Relaxed structures: P213 RhSi(110) on I-42d ZnGeAs2(110)

3 cells of RhSi(110) on 2 of ZnGeAs2(110), with [1-11] along [1-10]; the film is strained by −1.3% and −2.5% in the plane and +2.0% along its normal. The learned potential PET-MAD placed the film on the substrate, for up to three pairs of terminations. DFT then relaxed up to 6 Å on each side of the interface, with the rest of the substrate held and the rest of the film rigid, and the same atoms of each slab alone.

The interface (48 As, 24 Ge, 48 Rh, 48 Si and 24 Zn atoms), relaxed in r2SCAN+rVV10:
192
Lattice="4.6568 6.5018 0 -9.0777 6.5018 0 0 0 50.4" pbc="T T F"
As -5.522 3.976 6.811
As 1.345 3.976 6.811
As -3.226 7.156 7.044
As 3.641 7.156 7.044
Zn -0.749 3.065 7.583
Ge -5.356 6.154 7.607
Ge 1.511 6.154 7.607
Zn -2.96 9.567 7.583
Zn -4.604 3.311 9.032
Zn 2.263 3.311 9.032
Ge -9.039 6.493 9.141
Ge -2.172 6.493 9.141
As -2.263 4.05 9.182
As -6.753 7.349 9.157
As 0.114 7.349 9.157
As -4.473 10.552 9.182
As 1.192 4.051 11.145
As -1.019 10.553 11.145
Ge -1.115 3.236 11.169
Zn -5.63 6.501 11.179
Zn 1.238 6.501 11.179
As -3.323 7.297 11.165
As 3.544 7.297 11.165
Ge -3.326 9.738 11.169
Zn 0 0 13.163
Ge -4.539 3.251 13.163
Ge 2.328 3.251 13.163
As -2.241 4.062 13.161
Zn -2.21 6.502 13.163
As -6.777 7.317 13.166
As 0.09 7.317 13.166
As -4.452 10.563 13.161
Zn -1.105 3.251 15.163
As -5.672 4.066 15.16
As 1.195 4.066 15.16
Ge -5.644 6.502 15.163
Ge 1.223 6.502 15.163
As -3.347 7.312 15.165
As 3.521 7.312 15.165
Zn -3.316 9.753 15.163
Ge 0 0 17.162
Zn -4.539 3.251 17.162
Zn 2.328 3.251 17.162
As -2.239 4.066 17.164
Ge -2.21 6.502 17.162
As -6.78 7.312 17.159
As 0.087 7.312 17.159
As -4.449 10.568 17.164
As -1.133 0.815 19.159
Ge -1.105 3.251 19.161
As 1.192 4.062 19.164
Zn -5.644 6.502 19.161
Zn 1.223 6.502 19.161
As -3.344 7.317 19.159
Ge -3.316 9.753 19.161
As -1.018 10.563 19.164
Zn 0 0 21.161
Ge -4.539 3.251 21.161
Ge 2.328 3.251 21.161
As -2.241 4.062 21.158
Zn -2.21 6.502 21.161
As -6.777 7.317 21.163
As 0.09 7.317 21.163
As -4.452 10.563 21.158
Zn -1.105 3.251 23.16
As -5.672 4.066 23.157
As 1.195 4.066 23.157
Ge -5.644 6.502 23.16
Ge 1.223 6.502 23.16
As -3.347 7.312 23.162
As 3.521 7.312 23.162
Zn -3.316 9.753 23.16
Ge -2.211 6.481 25.138
As 0.064 7.342 25.116
As -4.459 10.576 25.138
Zn -4.514 3.28 25.159
Zn 2.32 3.264 25.182
As -2.205 4.053 25.224
Ge -9.063 6.507 25.153
As -6.777 7.333 25.15
Zn 1.28 6.393 26.956
As -1.147 0.864 27.112
Zn -5.642 6.458 27.104
As -3.348 7.304 27.123
Ge -3.324 9.737 27.113
As -1.04 10.566 27.148
As 1.229 4.024 27.234
Ge -1.074 3.308 27.281
Zn -2.037 6.591 29.016
As 0.244 7.368 28.959
As -4.538 10.568 29.049
Ge -4.456 3.292 29.099
Zn 4.244 6.529 29.22
As -6.533 7.398 29.187
As -2.175 4.173 29.347
Ge 2.206 3.277 29.398
Si 1.463 6.881 30.909
Si -7.854 6.873 31.048
Si -3.364 6.947 30.979
Si -4.145 9.704 31.274
Rh -1.01 7.586 31.366
Rh -1.012 1.084 31.467
Si 0.28 3.121 31.472
Si -4.399 3.196 31.545
Rh -5.504 7.64 31.507
Rh -2.037 3.687 31.897
Rh 2.561 3.64 31.974
Rh -1.985 10.174 32.17
Rh 0.393 5.331 32.392
Rh -4.24 5.335 32.511
Rh -4.15 11.819 32.484
Si -1.872 5.885 32.924
Si 2.682 5.869 33.021
Si -6.468 5.91 33.081
Rh 1.273 7.95 33.083
Rh -7.888 7.946 33.184
Rh -3.286 7.897 33.177
Si -1.141 2.115 33.72
Si -5.609 8.603 33.728
Si -1.03 8.56 33.686
Si -3.348 3.734 34.127
Si 1.211 3.733 34.126
Si -3.287 10.236 34.184
Rh -1.067 4.371 34.706
Rh -5.628 4.359 34.807
Si -8.802 6.376 34.808
Si -4.202 6.374 34.812
Si 0.369 6.375 34.751
Rh -5.588 10.861 34.764
Rh -1.918 6.971 35.444
Rh 2.626 6.966 35.419
Rh -6.517 6.975 35.452
Rh 0.282 2.114 35.817
Rh -4.204 8.613 35.823
Rh 0.387 8.613 35.783
Si -1.958 2.695 36.469
Rh -3.346 4.717 36.46
Rh 1.233 4.717 36.46
Si -6.458 9.197 36.469
Si -1.879 9.197 36.469
Rh -3.267 11.219 36.46
Si -5.643 5.342 37.078
Si -1.065 5.342 37.078
Si 3.513 5.342 37.078
Si -7.906 6.968 37.525
Si -3.327 6.968 37.525
Si 1.251 6.968 37.525
Rh -1.104 1.099 38.136
Si -4.235 3.12 38.123
Si 0.343 3.12 38.123
Rh -5.604 7.601 38.136
Rh -1.025 7.601 38.136
Si -4.156 9.622 38.123
Rh -1.968 3.704 38.761
Rh 2.61 3.704 38.761
Rh -1.889 10.206 38.761
Rh -4.235 5.347 39.127
Rh 0.343 5.347 39.127
Rh -4.157 11.849 39.127
Si -6.511 5.958 39.808
Si -1.933 5.958 39.808
Si 2.645 5.958 39.808
Rh -7.88 7.95 39.806
Rh -3.301 7.95 39.806
Rh 1.277 7.95 39.806
Si -1.125 2.075 40.441
Si -5.625 8.576 40.441
Si -1.046 8.576 40.441
Si -3.393 3.738 40.858
Si 1.185 3.738 40.858
Si -3.314 10.24 40.858
Rh -5.658 4.418 41.379
Rh -1.08 4.418 41.379
Rh -5.58 10.92 41.379
Si -8.784 6.423 41.64
Si -4.206 6.423 41.64
Si 0.372 6.423 41.64
Rh -6.534 6.972 42.213
Rh -1.956 6.972 42.213
Rh 2.622 6.972 42.213
Rh 0.217 2.165 42.42
Rh -4.282 8.666 42.42
Rh 0.296 8.666 42.42
Si -2.021 2.678 43.074
Rh -3.311 4.668 43.107
Rh 1.267 4.668 43.107
Si -6.52 9.18 43.074
Si -1.942 9.18 43.074
Rh -3.232 11.169 43.107
Si -5.611 5.266 43.639
Si -1.033 5.266 43.639
Si 3.545 5.266 43.639

The strained slab of P213 RhSi(110) alone (48 Rh and 48 Si atoms), relaxed in r2SCAN+rVV10:
96
Lattice="4.6568 6.5018 0 -9.0777 6.5018 0 0 0 25.92" pbc="T T F"
Si -7.856 7.056 6.567
Si -3.278 7.056 6.567
Si 1.301 7.056 6.567
Rh -1.058 1.141 7.123
Si -4.296 3.14 7.133
Si 0.282 3.14 7.133
Rh -5.557 7.643 7.123
Rh -0.979 7.643 7.123
Si -4.217 9.642 7.133
Rh -2.046 3.641 7.825
Rh 2.533 3.641 7.826
Rh -1.967 10.143 7.826
Rh -4.253 5.352 8.03
Rh 0.325 5.352 8.03
Rh -4.174 11.854 8.03
Si -6.478 5.885 8.61
Si -1.9 5.885 8.61
Si 2.678 5.885 8.61
Rh -7.875 7.893 8.839
Rh -3.297 7.892 8.839
Rh 1.281 7.893 8.839
Si -1.101 2.079 9.373
Si -5.601 8.581 9.373
Si -1.022 8.581 9.373
Si -3.372 3.756 9.81
Si 1.206 3.756 9.81
Si -3.293 10.258 9.81
Rh -5.621 4.38 10.443
Rh -1.043 4.38 10.443
Si -8.789 6.37 10.439
Si -4.211 6.37 10.44
Si 0.367 6.37 10.439
Rh -5.543 10.882 10.443
Rh -6.506 6.983 11.109
Rh -1.928 6.983 11.109
Rh 2.65 6.983 11.109
Rh 0.311 2.122 11.476
Rh -4.189 8.624 11.476
Rh 0.389 8.624 11.476
Si -1.943 2.703 12.132
Rh -3.331 4.725 12.124
Rh 1.247 4.725 12.124
Si -6.443 9.204 12.132
Si -1.865 9.204 12.132
Rh -3.252 11.227 12.124
Si -5.629 5.35 12.742
Si -1.051 5.35 12.742
Si 3.528 5.35 12.742
Si -7.891 6.976 13.188
Si -3.313 6.976 13.188
Si 1.265 6.976 13.188
Rh -1.089 1.107 13.799
Si -4.22 3.128 13.786
Si 0.358 3.128 13.786
Rh -5.589 7.609 13.799
Rh -1.011 7.609 13.799
Si -4.141 9.63 13.786
Rh -1.953 3.712 14.424
Rh 2.625 3.712 14.424
Rh -1.875 10.214 14.424
Rh -4.221 5.355 14.791
Rh 0.357 5.355 14.791
Rh -4.142 11.857 14.791
Si -6.497 5.966 15.471
Si -1.918 5.966 15.471
Si 2.66 5.966 15.471
Rh -7.865 7.958 15.469
Rh -3.287 7.958 15.469
Rh 1.291 7.958 15.469
Si -1.11 2.082 16.105
Si -5.61 8.584 16.105
Si -1.032 8.584 16.105
Si -3.378 3.746 16.522
Si 1.2 3.746 16.522
Si -3.3 10.248 16.522
Rh -5.644 4.426 17.042
Rh -1.065 4.426 17.042
Rh -5.565 10.927 17.042
Si -8.77 6.431 17.304
Si -4.191 6.431 17.304
Si 0.387 6.431 17.304
Rh -6.52 6.98 17.876
Rh -1.941 6.98 17.876
Rh 2.637 6.98 17.876
Rh 0.232 2.172 18.084
Rh -4.268 8.674 18.084
Rh 0.31 8.674 18.084
Si -2.006 2.686 18.738
Si -6.505 9.188 18.738
Si -1.927 9.188 18.738
Rh -3.296 4.676 18.77
Rh 1.282 4.676 18.77
Rh -3.217 11.177 18.77
Si -5.597 5.274 19.303
Si -1.018 5.274 19.303
Si 3.56 5.274 19.303
